Relaxed surfaces of Hf3NdS6 (C2/m)

Miller indices refer to the conventional cell with roughly a = 6.2 Å, b = 10.8 Å, c = 6.9 Å, beta = 107.5°. A slab's termination, or an adsorbate's site, needn't be the most stable one. Unless it was free, the lattice is the bulk crystal's, which may come from another functional.

A (10-1) slab (12 Hf, 4 Nd and 24 S atoms), relaxed in r2SCAN+rVV10:
40
Lattice="7.7762 0 0 0 10.807 0 0 0 23.6818" pbc="T T F"
S 6.143 3.638 7.448
S 6.143 7.169 7.448
S 6.101 0 7.711
S 1.815 3.566 7.881
S 1.815 7.241 7.881
S 1.705 0 7.982
Nd 3.946 5.403 8.038
Hf 0.035 5.403 8.111
Hf 7.764 1.833 8.187
Hf 7.764 8.974 8.187
Nd 5.467 0 10.457
S 3.495 1.887 10.512
S 7.573 5.403 10.466
S 3.495 8.92 10.512
Hf 1.762 0 10.599
S 7.624 1.855 10.598
Hf 1.709 3.641 10.584
Hf 1.709 7.166 10.584
S 7.624 8.952 10.598
S 3.599 5.403 10.662
S 1.403 0 13.02
Hf 3.292 1.763 13.098
S 5.154 3.549 13.084
Hf 3.239 5.403 13.083
S 5.154 7.258 13.084
Hf 3.292 9.044 13.098
S 5.204 0 13.216
S 1.507 3.517 13.17
Nd 7.31 5.403 13.225
S 1.507 7.29 13.17
Hf 5.014 3.57 15.495
Hf 5.014 7.237 15.495
Nd 1.055 0 15.644
Hf 4.966 0 15.571
S 3.297 5.403 15.7
S 3.187 1.838 15.801
S 3.187 8.969 15.801
S 6.677 5.403 15.971
S 6.635 1.765 16.234
S 6.635 9.042 16.234

A (131) slab (12 Hf, 4 Nd and 24 S atoms), relaxed in r2SCAN+rVV10:
40
Lattice="8.5714 0 0 -4.0334 9.8073 0 0 0 23.6634" pbc="T T F"
S 4.13 6.959 7.43
S 2.637 3.741 7.506
S 1.133 0.43 7.669
S -1.279 5.513 7.882
S 0.159 8.824 7.882
S 5.746 2.276 7.975
Nd 1.421 6.265 8.05
Hf 3.398 1.447 8.153
Hf 4.93 4.653 8.152
Hf -2.232 7.869 8.153
Nd 0.502 0.76 10.447
S -0.412 3.295 10.521
S 4.642 4.762 10.501
S 2.497 9.697 10.48
S 3.29 1.48 10.555
Hf 5.765 2.399 10.584
Hf -1.455 5.506 10.583
S 1.061 6.401 10.649
S -2.295 7.961 10.557
Hf 0.204 8.827 10.583
S -0.04 9.01 13.014
Hf 6.509 0.097 13.081
S 5.466 2.309 13.143
Hf -0.711 3.204 13.079
S 1.764 4.124 13.108
Hf 0.817 6.584 13.08
S 3.316 7.45 13.106
S 0.412 0.842 13.163
Nd 4.553 4.844 13.216
S -1.476 5.714 13.183
Hf 0.124 0.95 15.512
Hf 1.656 4.156 15.51
Hf 3.253 7.543 15.51
Nd -0.4 9.146 15.614
S -0.692 3.328 15.689
S 6.333 0.091 15.781
S 0.861 6.588 15.781
S 3.921 5.174 15.994
S 2.417 1.863 16.157
S -3.109 8.452 16.234

A (001) slab (12 Hf, 4 Nd and 24 S atoms), relaxed in r2SCAN+rVV10:
40
Lattice="6.2393 0 0 0.0007 10.8064 0 0 0 28.6649" pbc="T T F"
Nd 5.732 0.894 8.142
S 1.749 0.892 9.421
S 4.639 2.826 9.497
S 4.641 9.777 9.481
S 1.57 4.498 9.569
S 4.675 6.303 9.637
S 1.576 8.092 9.579
Hf 3.631 0.897 10.987
Hf 0.523 2.618 10.952
Hf 3.665 4.432 11.046
Hf 0.547 6.292 10.976
Hf 3.675 8.192 11.048
Hf 0.523 9.962 10.952
S 5.754 0.846 12.504
S 2.537 2.686 12.543
S 5.758 4.496 12.519
S 2.609 6.281 12.526
S 5.705 8.103 12.522
S 2.627 9.992 12.548
Nd 4.662 2.637 14.347
Nd 1.573 8.178 14.318
S 3.608 0.824 16.117
S 0.53 2.712 16.143
S 3.626 4.534 16.139
S 0.477 6.319 16.146
S 3.697 8.129 16.122
S 0.481 9.969 16.161
Hf 2.56 2.623 17.617
Hf 2.57 6.383 17.619
Hf 5.712 0.853 17.713
Hf 5.688 4.523 17.689
Hf 5.712 8.197 17.713
Hf 2.604 9.918 17.678
S 1.56 4.512 19.028
S 4.659 2.724 19.086
S 4.665 6.317 19.096
S 1.594 1.038 19.184
S 1.596 7.989 19.168
S 4.486 9.923 19.244
Nd 0.503 9.921 20.523
